Relaxed point defects in AgHg2GaS4 (I-42m)

Each is one defect in a periodic cell, named by the atoms that it adds and removes. Nearby atoms may have rearranged, and its site needn't be the most stable one. Unless it was free, the lattice is the bulk crystal's, which may come from another functional.

One interstitial Li atom (Ag12Ga12Hg24LiS48, charge +1), relaxed in r2SCAN:
97
Lattice="-8.7608 -8.7608 -5.5644 8.7608 -8.7608 -5.5644 5.8405 -5.8405 11.1287" pbc="T T T"
S -1.579 -15.938 -9.864
Hg -0.028 -14.614 -8.326
S 4.54 -13.024 -6.876
S 1.351 -16.171 -6.83
S -1.345 -13.017 -6.83
Ag -2.912 -14.599 -5.569
Ag 2.911 -14.593 -5.569
Ga 0.001 -11.678 -5.559
Ga 5.838 -11.64 -5.562
S 1.36 -18.876 -4.328
S 4.532 -16.181 -4.26
S 1.35 -13.028 -4.302
S 7.141 -13.026 -4.251
S -1.341 -10.325 -4.288
S 4.486 -10.307 -4.295
S -4.536 -7.249 -4.33
S 1.37 -7.146 -4.306
Hg -2.914 -5.843 -3.041
Hg 0.113 -8.793 -2.857
Hg -0.024 -14.592 -2.8
Hg -2.913 -11.702 -2.794
Hg 2.895 -11.645 -2.818
Hg 5.843 -8.736 -2.777
Hg 2.957 -5.809 -2.782
Hg 2.806 -17.561 -2.717
Hg 8.867 -11.651 -2.71
Hg -5.874 -8.801 -2.747
Hg 5.837 -14.606 -2.529
S 4.271 -19.082 -1.286
S 1.564 -15.91 -1.264
S -1.57 -13.253 -1.27
S -4.27 -10.133 -1.277
S 7.418 -10.111 -1.283
S -1.615 -7.418 -1.314
S 4.266 -7.407 -1.269
S 1.57 -4.275 -1.268
S 7.461 -16.011 -1.235
S 4.229 -13.194 -1.231
S 1.559 -10.109 -1.249
Ag 5.841 -23.331 0.002
Ga 2.927 -20.425 -0.008
Ag 0.005 -17.513 -0.014
Ag 5.831 -17.545 0.023
Ga 2.919 -14.588 0.026
Ga 8.772 -14.625 0.027
Ag 0.003 -11.707 0.014
Ag 5.86 -11.65 0.032
Ga -2.92 -8.802 -0.004
Ga 8.76 -8.759 -0.011
Ga 2.917 -8.749 -0.001
Li -2.921 -5.843 -0.002
Ag 0.006 -5.834 -0.003
Ga 2.921 -2.932 -0.006
S 1.558 -1.577 1.247
S 1.582 -19.073 1.252
S 7.401 -19.136 1.267
S -1.565 -15.951 1.257
S 10.118 -15.96 1.305
S 4.277 -15.943 1.268
S 1.57 -13.252 1.292
S 7.417 -13.263 1.261
S -1.568 -10.13 1.266
S 4.259 -10.094 1.27
S 1.565 -7.406 1.261
S 7.417 -7.415 1.255
S 4.27 -4.271 1.262
Hg 8.647 -17.486 2.722
Hg 0.036 -8.804 2.745
Hg 2.925 -17.519 2.783
Hg -0.004 -14.614 2.784
Hg 5.843 -14.595 2.786
Hg 11.696 -14.577 2.793
Hg -2.935 -11.697 2.772
Hg 2.932 -11.678 2.782
Hg 8.77 -11.681 2.766
Hg 5.848 -8.758 2.771
Hg 2.947 -5.859 2.768
S 1.343 -16.185 4.292
S 7.198 -16.16 4.319
S -1.357 -13.03 4.277
S 4.501 -13.022 4.302
S 10.342 -13.01 4.287
S 1.357 -10.34 4.309
S 7.209 -10.325 4.269
S 4.503 -7.192 4.287
S 1.361 -4.538 4.303
Ag 2.937 -14.625 5.536
Ga -0.005 -11.696 5.541
Ga 5.857 -11.662 5.536
Ag 2.912 -8.731 5.548
Ag 8.774 -14.567 5.562
Ga 5.846 -5.847 5.556
Ag 2.923 -2.944 5.55
S 4.543 -10.275 6.797
S 4.494 -4.503 6.819
Hg 5.871 -8.714 8.385
S 4.277 -7.391 9.871
